Relaxed structures: SrPbHf2O6

The Sr and Pb atoms of SrPbHf2O6 were arranged in different patterns on the sites that they share. All patterns used one cell of 20 atoms with 4 of these sites, and the atoms and the lattice relaxed.

SrPbHf2O6 (Imm2), relaxed in r2SCAN (VASP):
{"group": "Imm2", "cell": {"a": 5.791, "b": 8.128, "c": 5.821}, "sites": [["Hf", "4d", 0, 0.2493, 0.5082], ["O", "2a", 0, 0, 0.4332], ["O", "2b", 0, 0.5, 0.5704], ["O", "8e", 0.2497, 0.2892, 0.2562], ["Pb", "2b", 0, 0.5, 0.0263], ["Sr", "2a", 0, 0, 0.0014]]}

SrPbHf2O6 (Pmma), Pmma order with 67% unlike pairs, relaxed in PBEsol (VASP):
{"group": "Pmma", "cell": {"a": 8.102, "b": 5.77, "c": 5.798}, "sites": [["Hf", "2b", 0, 0.5, 0], ["Hf", "2c", 0, 0, 0.5], ["O", "2e", 0.25, 0, 0.5756], ["O", "2f", 0.25, 0.5, 0.9283], ["O", "8l", 0.0414, 0.2465, 0.2463], ["Pb", "2f", 0.25, 0.5, 0.4819], ["Sr", "2e", 0.25, 0, 0.0063]]}

SrPbHf2O6 (Pmma), Pmma order with 33% unlike pairs, relaxed in r2SCAN (VASP):
{"group": "Pmma", "cell": {"a": 5.79, "b": 8.132, "c": 5.818}, "sites": [["Hf", "4k", 0.25, 0.2488, 0.7444], ["O", "2e", 0.25, 0, 0.8215], ["O", "2f", 0.25, 0.5, 0.6848], ["O", "4g", 0, 0.2838, 0], ["O", "4h", 0, 0.2059, 0.5], ["Pb", "2f", 0.25, 0.5, 0.2285], ["Sr", "2e", 0.25, 0, 0.2526]]}

SrPbHf2O6 (Pmma), Pmma order with 33% unlike pairs, relaxed in PBEsol (VASP):
{"group": "Pmma", "cell": {"a": 5.769, "b": 8.1, "c": 5.8}, "sites": [["Hf", "4k", 0.25, 0.2488, 0.7443], ["O", "2e", 0.25, 0, 0.8257], ["O", "2f", 0.25, 0.5, 0.6802], ["O", "4g", 0, 0.2857, 0], ["O", "4h", 0, 0.203, 0.5], ["Pb", "2f", 0.25, 0.5, 0.228], ["Sr", "2e", 0.25, 0, 0.2538]]}
